Relaxed structures: P63/mmc Ta2AlC(0001) on P63/mmc Sm(0001)

4 cells of Ta2AlC(0001) on 3 of Sm(0001), with [2-1-10] along [1-100]; the film is strained by +2.5% and +2.5% in the plane and −1.9% along its normal. The learned potential PET-MAD placed the film on the substrate, for up to three pairs of terminations. DFT then relaxed up to 6 Å on each side of the interface, with the rest of the substrate held and the rest of the film rigid, and the same atoms of each slab alone.

The interface (8 Al, 8 C, 12 Sm and 16 Ta atoms), relaxed in r2SCAN+rVV10:
44
Lattice="0 6.2897 0 -5.447 -3.1448 0 0 0 35.84" pbc="T T F"
Sm -5.445 -1.056 6.531
Sm -3.63 2.089 6.531
Sm -1.814 5.233 6.531
Sm -3.626 0.001 9.315
Sm -5.442 3.146 9.315
Sm -1.81 3.146 9.315
Sm -3.642 -2.072 12.221
Sm -1.804 1.035 12.227
Sm -0.035 4.187 12.219
Sm -3.658 0.104 15.115
Sm -5.364 3.109 15.123
Sm -1.904 3.07 15.121
Ta -3.629 -1.059 17.938
Ta -0.946 0.554 17.934
Ta -3.638 2.116 17.891
Ta -0.889 3.708 17.936
C -2.745 0.539 19.129
C -0.006 2.111 19.115
C -2.721 3.674 19.127
C -0.003 5.27 19.128
Ta -4.546 -2.608 20.357
Ta -1.826 -1.036 20.367
Ta -4.55 0.539 20.356
Ta -1.824 2.106 20.355
Al -3.638 -1.032 22.552
Al -0.914 0.54 22.552
Al -3.638 2.112 22.552
Al -0.914 3.685 22.552
Ta -4.548 -2.603 24.746
Ta -1.825 -1.031 24.746
Ta -4.548 0.541 24.746
Ta -1.825 2.114 24.746
C -2.732 0.54 25.975
C -0.008 2.112 25.975
C -2.732 3.684 25.975
C -0.008 5.257 25.975
Ta -3.64 -1.032 27.195
Ta -0.917 0.54 27.195
Ta -3.64 2.113 27.195
Ta -0.917 3.685 27.195
Al -4.542 -2.608 29.385
Al -1.818 -1.035 29.385
Al -4.542 0.537 29.385
Al -1.818 2.11 29.385

The strained slab of P63/mmc Ta2AlC(0001) alone (8 Al, 8 C and 16 Ta atoms), relaxed in r2SCAN+rVV10:
32
Lattice="0 6.2897 0 -5.447 -3.1448 0 0 0 25.6" pbc="T T F"
Ta -3.64 -1.038 7.103
Ta -0.916 0.534 7.103
Ta -3.64 2.107 7.103
Ta -0.916 3.679 7.103
C -2.732 0.533 8.253
C -0.009 2.105 8.253
C -2.732 3.678 8.253
C -0.009 5.25 8.253
Ta -4.548 -2.612 9.496
Ta -1.824 -1.039 9.496
Ta -4.548 0.533 9.496
Ta -1.824 2.106 9.496
Al -3.638 -1.037 11.7
Al -0.915 0.535 11.7
Al -3.638 2.108 11.7
Al -0.915 3.68 11.7
Ta -4.548 -2.608 13.894
Ta -1.825 -1.036 13.894
Ta -4.548 0.537 13.894
Ta -1.825 2.109 13.894
C -2.732 0.535 15.123
C -0.008 2.107 15.123
C -2.732 3.68 15.123
C -0.008 5.252 15.123
Ta -3.641 -1.037 16.343
Ta -0.917 0.536 16.343
Ta -3.641 2.108 16.343
Ta -0.917 3.681 16.343
Al -4.542 -2.612 18.533
Al -1.819 -1.04 18.533
Al -4.542 0.533 18.533
Al -1.819 2.105 18.533

The interface (8 Al, 8 C, 12 Sm and 16 Ta atoms), relaxed in r2SCAN+rVV10:
44
Lattice="0 6.2897 0 -5.447 -3.1448 0 0 0 35.84" pbc="T T F"
Sm -5.445 -1.056 6.622
Sm -3.63 2.089 6.622
Sm -1.814 5.233 6.622
Sm -3.626 0.001 9.407
Sm -5.442 3.146 9.407
Sm -1.81 3.146 9.407
Sm -3.636 -2.095 12.275
Sm -1.818 1.044 12.339
Sm -0.004 4.187 12.332
Sm -3.693 -0.133 15.223
Sm -5.329 3.159 15.213
Sm -1.901 3.245 15.22
Al -3.616 1.383 17.802
Al -0.606 2.425 17.798
Al -3.64 4.172 17.785
Al -1.196 5.53 17.792
Ta -4.494 -0.536 20.026
Ta -1.817 1.01 20.048
Ta -4.587 2.616 20.026
Ta -1.823 4.101 20.021
C -2.703 -0.572 21.241
C -0.004 1.037 21.243
C -2.747 2.567 21.241
C -0.003 4.156 21.234
Ta -3.637 1.014 22.472
Ta -0.906 2.582 22.472
Ta -3.632 4.155 22.462
Ta -0.913 5.723 22.471
Al -4.543 -0.562 24.66
Al -1.819 1.01 24.66
Al -4.543 2.583 24.66
Al -1.819 4.155 24.66
Ta -3.632 1.01 26.851
Ta -0.909 2.582 26.851
Ta -3.632 4.155 26.851
Ta -0.909 5.727 26.851
C -2.724 -0.563 28.046
C 0 1.009 28.046
C -2.724 2.582 28.046
C 0 4.154 28.046
Ta -4.541 -0.564 29.289
Ta -1.818 1.008 29.289
Ta -4.541 2.581 29.289
Ta -1.818 4.153 29.289

The strained slab of P63/mmc Ta2AlC(0001) alone (8 Al, 8 C and 16 Ta atoms), relaxed in r2SCAN+rVV10:
32
Lattice="0 6.2897 0 -5.447 -3.1448 0 0 0 25.6" pbc="T T F"
Al -3.632 1.007 7.092
Al -0.91 2.579 7.092
Al -3.631 4.152 7.092
Al -0.91 5.725 7.092
Ta -4.544 -0.564 9.275
Ta -1.82 1.009 9.276
Ta -4.544 2.581 9.275
Ta -1.82 4.153 9.275
C -2.728 -0.563 10.498
C -0.004 1.009 10.498
C -2.728 2.582 10.498
C -0.004 4.154 10.498
Ta -3.636 1.009 11.726
Ta -0.912 2.581 11.726
Ta -3.636 4.154 11.726
Ta -0.913 5.726 11.726
Al -4.546 -0.563 13.903
Al -1.823 1.009 13.903
Al -4.546 2.582 13.903
Al -1.823 4.154 13.903
Ta -3.636 1.009 16.093
Ta -0.913 2.582 16.093
Ta -3.636 4.154 16.093
Ta -0.913 5.726 16.093
C -2.728 -0.564 17.289
C -0.004 1.008 17.289
C -2.728 2.581 17.289
C -0.004 4.153 17.289
Ta -4.545 -0.565 18.532
Ta -1.822 1.007 18.532
Ta -4.545 2.58 18.532
Ta -1.822 4.152 18.532
